Relaxed structures from a DFT study of Nb at the Σ3 (111)[1-10] symmetric tilt grain boundary in bcc Mo

They can include metastable forms and reference structures, such as a clean host or a free molecule. Learned potentials proposed many of the starting structures, and made any amorphous part.

A slab (119 Mo and 1 Nb atoms), relaxed in r2SCAN with the first 20 atoms held:
120
Lattice="8.9117 0 0 4.4559 7.7178 0 0 0 39.11" pbc="T T F"
Mo 5.629 3.098 18.113
Mo 10.085 3.098 18.113
Mo 7.857 6.957 18.113
Mo 12.313 6.957 18.113
Mo 1.177 0.522 18.783
Mo 5.633 0.522 18.783
Mo 3.405 4.381 18.783
Mo 7.861 4.381 18.783
Mo 3.335 1.945 20.019
Mo 7.791 1.945 20.019
Mo 5.563 5.804 20.019
Mo 10.019 5.804 20.019
Mo 1.04 0.786 21.205
Mo 5.496 0.786 21.205
Mo 3.268 4.644 21.205
Mo 7.724 4.644 21.205
Mo 5.498 3.351 21.928
Mo 9.954 3.351 21.928
Mo 7.726 7.21 21.928
Mo 12.182 7.21 21.928
Nb 3.4 1.781 6.397
Mo 7.856 1.768 6.5
Mo 5.615 5.646 6.5
Mo 10.096 5.646 6.5
Mo 5.644 3.081 7.229
Mo 10.068 3.08 7.229
Mo 7.856 6.912 7.228
Mo 12.312 6.931 7.228
Mo 1.183 0.505 7.934
Mo 5.617 0.505 7.934
Mo 3.4 4.344 7.933
Mo 7.856 4.359 7.924
Mo 3.401 1.787 8.962
Mo 7.857 1.782 8.954
Mo 5.624 5.648 8.954
Mo 10.09 5.648 8.954
Mo 5.633 3.076 9.84
Mo 10.081 3.076 9.84
Mo 7.857 6.928 9.84
Mo 12.313 6.933 9.841
Mo 1.171 0.502 10.791
Mo 5.632 0.502 10.791
Mo 3.401 4.367 10.791
Mo 7.857 4.363 10.785
Mo 3.402 1.792 11.673
Mo 7.858 1.791 11.689
Mo 5.628 5.652 11.689
Mo 10.087 5.652 11.689
Mo 5.63 3.076 12.612
Mo 10.088 3.076 12.612
Mo 7.858 6.938 12.612
Mo 12.314 6.936 12.615
Mo 1.178 0.508 13.505
Mo 5.628 0.508 13.505
Mo 3.403 4.362 13.506
Mo 7.859 4.365 13.507
Mo 3.404 1.793 14.422
Mo 7.86 1.793 14.42
Mo 5.633 5.651 14.42
Mo 10.088 5.651 14.42
Mo 5.634 3.083 15.317
Mo 10.088 3.083 15.317
Mo 7.861 6.941 15.317
Mo 12.317 6.942 15.316
Mo 1.174 0.519 16.221
Mo 5.63 0.519 16.221
Mo 3.402 4.379 16.22
Mo 7.858 4.378 16.22
Mo 3.406 1.799 17.149
Mo 7.862 1.799 17.151
Mo 5.634 5.658 17.152
Mo 10.09 5.658 17.152
Mo 3.266 2.072 22.867
Mo 7.722 2.072 22.866
Mo 5.494 5.931 22.866
Mo 9.95 5.931 22.866
Mo 1.042 0.78 23.799
Mo 5.498 0.78 23.799
Mo 3.27 4.639 23.8
Mo 7.725 4.639 23.8
Mo 5.494 3.357 24.685
Mo 9.95 3.357 24.685
Mo 7.721 7.216 24.685
Mo 12.177 7.216 24.684
Mo 3.266 2.068 25.587
Mo 7.722 2.068 25.587
Mo 5.494 5.927 25.587
Mo 9.95 5.927 25.587
Mo 1.039 0.78 26.494
Mo 5.495 0.78 26.494
Mo 3.267 4.639 26.494
Mo 7.723 4.639 26.494
Mo 5.495 3.353 27.412
Mo 9.951 3.353 27.412
Mo 7.723 7.212 27.412
Mo 12.179 7.212 27.412
Mo 3.267 2.067 28.326
Mo 7.722 2.067 28.325
Mo 5.494 5.926 28.325
Mo 9.95 5.926 28.325
Mo 1.039 0.778 29.26
Mo 5.495 0.778 29.26
Mo 3.267 4.636 29.26
Mo 7.723 4.636 29.26
Mo 5.495 3.35 30.153
Mo 9.95 3.35 30.153
Mo 7.723 7.209 30.153
Mo 12.178 7.209 30.153
Mo 3.267 2.061 31.159
Mo 7.723 2.061 31.159
Mo 5.495 5.92 31.159
Mo 9.951 5.92 31.159
Mo 1.039 0.776 31.883
Mo 5.495 0.776 31.883
Mo 3.267 4.635 31.883
Mo 7.723 4.635 31.883
Mo 5.495 3.344 32.607
Mo 9.951 3.344 32.607
Mo 7.723 7.202 32.607
Mo 12.179 7.202 32.607

A slab (119 Mo and 1 Nb atoms), relaxed in r2SCAN with the first 20 atoms held:
120
Lattice="8.9117 0 0 4.4559 7.7178 0 0 0 39.11" pbc="T T F"
Mo 5.629 3.098 18.113
Mo 10.085 3.098 18.113
Mo 7.857 6.957 18.113
Mo 12.313 6.957 18.113
Mo 1.177 0.522 18.783
Mo 5.633 0.522 18.783
Mo 3.405 4.381 18.783
Mo 7.861 4.381 18.783
Mo 3.335 1.945 20.019
Mo 7.791 1.945 20.019
Mo 5.563 5.804 20.019
Mo 10.019 5.804 20.019
Mo 1.04 0.786 21.205
Mo 5.496 0.786 21.205
Mo 3.268 4.644 21.205
Mo 7.724 4.644 21.205
Mo 5.498 3.351 21.928
Mo 9.954 3.351 21.928
Mo 7.726 7.21 21.928
Mo 12.182 7.21 21.928
Mo 3.419 1.81 6.493
Mo 7.849 1.81 6.493
Mo 5.634 5.649 6.493
Mo 10.09 5.663 6.483
Mo 5.634 3.094 7.214
Mo 10.09 3.133 7.205
Mo 7.895 6.934 7.206
Mo 12.285 6.934 7.206
Nb 1.178 0.523 7.882
Mo 5.634 0.517 7.946
Mo 3.403 4.381 7.945
Mo 7.865 4.381 7.945
Mo 3.418 1.814 8.948
Mo 7.851 1.814 8.948
Mo 5.634 5.653 8.948
Mo 10.09 5.666 8.96
Mo 5.634 3.093 9.833
Mo 10.09 3.092 9.841
Mo 7.861 6.952 9.841
Mo 12.319 6.952 9.841
Mo 1.178 0.521 10.798
Mo 5.634 0.517 10.793
Mo 3.403 4.382 10.793
Mo 7.865 4.382 10.793
Mo 3.411 1.811 11.688
Mo 7.857 1.811 11.688
Mo 5.634 5.662 11.688
Mo 10.09 5.667 11.692
Mo 5.635 3.092 12.614
Mo 10.09 3.093 12.616
Mo 7.864 6.949 12.616
Mo 12.317 6.949 12.616
Mo 1.179 0.519 13.501
Mo 5.635 0.518 13.509
Mo 3.406 4.378 13.51
Mo 7.864 4.378 13.51
Mo 3.406 1.802 14.42
Mo 7.863 1.802 14.42
Mo 5.635 5.663 14.42
Mo 10.091 5.662 14.421
Mo 5.635 3.091 15.32
Mo 10.091 3.089 15.319
Mo 7.862 6.951 15.318
Mo 12.321 6.951 15.318
Mo 1.176 0.526 16.222
Mo 5.632 0.525 16.22
Mo 3.404 4.384 16.22
Mo 7.86 4.384 16.22
Mo 3.407 1.802 17.152
Mo 7.863 1.803 17.152
Mo 5.635 5.661 17.153
Mo 10.091 5.661 17.151
Mo 3.266 2.073 22.866
Mo 7.722 2.074 22.866
Mo 5.494 5.932 22.865
Mo 9.95 5.932 22.866
Mo 1.042 0.782 23.799
Mo 5.498 0.782 23.799
Mo 3.27 4.641 23.799
Mo 7.726 4.641 23.799
Mo 5.494 3.359 24.684
Mo 9.95 3.359 24.684
Mo 7.722 7.218 24.684
Mo 12.178 7.218 24.684
Mo 3.266 2.071 25.587
Mo 7.722 2.071 25.587
Mo 5.494 5.93 25.587
Mo 9.95 5.93 25.587
Mo 1.039 0.784 26.493
Mo 5.495 0.784 26.493
Mo 3.267 4.643 26.493
Mo 7.723 4.643 26.493
Mo 5.495 3.358 27.41
Mo 9.951 3.358 27.41
Mo 7.723 7.217 27.41
Mo 12.179 7.217 27.41
Mo 3.267 2.072 28.324
Mo 7.722 2.072 28.324
Mo 5.495 5.931 28.324
Mo 9.95 5.931 28.324
Mo 1.039 0.783 29.259
Mo 5.495 0.783 29.259
Mo 3.267 4.642 29.259
Mo 7.723 4.642 29.259
Mo 5.495 3.356 30.152
Mo 9.951 3.356 30.152
Mo 7.723 7.215 30.152
Mo 12.179 7.215 30.152
Mo 3.267 2.067 31.158
Mo 7.723 2.067 31.158
Mo 5.495 5.926 31.158
Mo 9.951 5.926 31.158
Mo 1.039 0.783 31.881
Mo 5.495 0.783 31.881
Mo 3.267 4.642 31.881
Mo 7.723 4.642 31.881
Mo 5.495 3.35 32.605
Mo 9.951 3.35 32.605
Mo 7.723 7.209 32.605
Mo 12.179 7.209 32.605

A slab (120 Mo and 1 Nb atoms), relaxed in r2SCAN with the first 20 atoms held:
121
Lattice="8.9117 0 0 4.4559 7.7178 0 0 0 39.11" pbc="T T F"
Mo 5.629 3.098 18.113
Mo 10.085 3.098 18.113
Mo 7.857 6.957 18.113
Mo 12.313 6.957 18.113
Mo 1.177 0.522 18.783
Mo 5.633 0.522 18.783
Mo 3.405 4.381 18.783
Mo 7.861 4.381 18.783
Mo 3.335 1.945 20.019
Mo 7.791 1.945 20.019
Mo 5.563 5.804 20.019
Mo 10.019 5.804 20.019
Mo 1.04 0.786 21.205
Mo 5.496 0.786 21.205
Mo 3.268 4.644 21.205
Mo 7.724 4.644 21.205
Mo 5.498 3.351 21.928
Mo 9.954 3.351 21.928
Mo 7.726 7.21 21.928
Mo 12.182 7.21 21.928
Mo 3.405 1.8 6.503
Mo 7.861 1.8 6.503
Mo 5.633 5.659 6.503
Mo 10.089 5.659 6.503
Mo 5.633 3.091 7.223
Mo 10.089 3.091 7.223
Mo 7.861 6.95 7.223
Mo 12.317 6.95 7.224
Mo 1.177 0.517 7.933
Mo 5.633 0.517 7.933
Mo 3.405 4.376 7.933
Mo 7.861 4.376 7.933
Mo 3.406 1.805 8.954
Mo 7.862 1.805 8.954
Mo 5.634 5.664 8.954
Mo 10.089 5.664 8.954
Mo 5.633 3.091 9.842
Mo 10.089 3.091 9.842
Mo 7.862 6.95 9.842
Mo 12.317 6.95 9.842
Mo 1.178 0.52 10.789
Mo 5.634 0.52 10.789
Mo 3.406 4.379 10.789
Mo 7.862 4.379 10.789
Mo 3.406 1.807 11.691
Mo 7.862 1.807 11.691
Mo 5.634 5.665 11.691
Mo 10.09 5.665 11.691
Mo 5.634 3.09 12.615
Mo 10.09 3.09 12.615
Mo 7.862 6.949 12.615
Mo 12.318 6.949 12.615
Mo 1.179 0.517 13.51
Mo 5.634 0.517 13.51
Mo 3.406 4.376 13.51
Mo 7.862 4.376 13.51
Mo 3.407 1.802 14.421
Mo 7.863 1.802 14.42
Mo 5.635 5.66 14.42
Mo 10.091 5.661 14.42
Mo 5.635 3.09 15.32
Mo 10.091 3.09 15.32
Mo 7.863 6.949 15.32
Mo 12.319 6.949 15.32
Mo 1.176 0.525 16.22
Mo 5.632 0.524 16.221
Mo 3.404 4.384 16.22
Mo 7.86 4.383 16.22
Mo 3.407 1.802 17.155
Mo 7.863 1.802 17.154
Mo 5.635 5.661 17.154
Mo 10.091 5.661 17.154
Mo 3.266 2.074 22.862
Mo 7.722 2.075 22.868
Mo 5.495 5.932 22.867
Mo 9.948 5.932 22.867
Mo 1.043 0.783 23.796
Mo 5.496 0.783 23.796
Mo 3.27 4.64 23.796
Mo 7.725 4.64 23.796
Mo 5.492 3.358 24.689
Mo 9.951 3.358 24.689
Mo 7.722 7.22 24.689
Mo 12.177 7.218 24.682
Mo 3.266 2.071 25.588
Mo 7.722 2.072 25.585
Mo 5.496 5.929 25.584
Mo 9.948 5.929 25.584
Mo 1.029 0.778 26.502
Mo 5.505 0.778 26.502
Mo 7.723 4.642 26.499
Mo 3.267 4.654 26.502
Mo 5.494 3.357 27.41
Mo 9.952 3.357 27.41
Mo 7.723 7.216 27.408
Mo 12.179 7.216 27.403
Mo 3.267 2.07 28.297
Mo 7.722 2.077 28.334
Mo 5.499 5.928 28.335
Mo 9.946 5.928 28.335
Mo 1.026 0.776 29.244
Mo 5.507 0.776 29.244
Mo 3.267 4.657 29.246
Mo 7.723 4.642 29.252
Mo 5.477 3.346 30.168
Mo 9.969 3.346 30.168
Mo 7.723 7.235 30.167
Mo 12.179 7.214 30.17
Mo 3.267 2.068 31.033
Mo 7.723 2.089 31.129
Mo 5.514 5.915 31.129
Mo 9.932 5.915 31.129
Mo 1.007 0.766 31.92
Mo 5.527 0.766 31.92
Mo 7.723 4.642 31.879
Mo 3.267 4.675 31.921
Mo 5.48 3.344 32.679
Mo 9.966 3.344 32.679
Mo 7.723 7.231 32.676
Mo 12.179 7.213 32.67
Nb 3.267 2.066 33.529
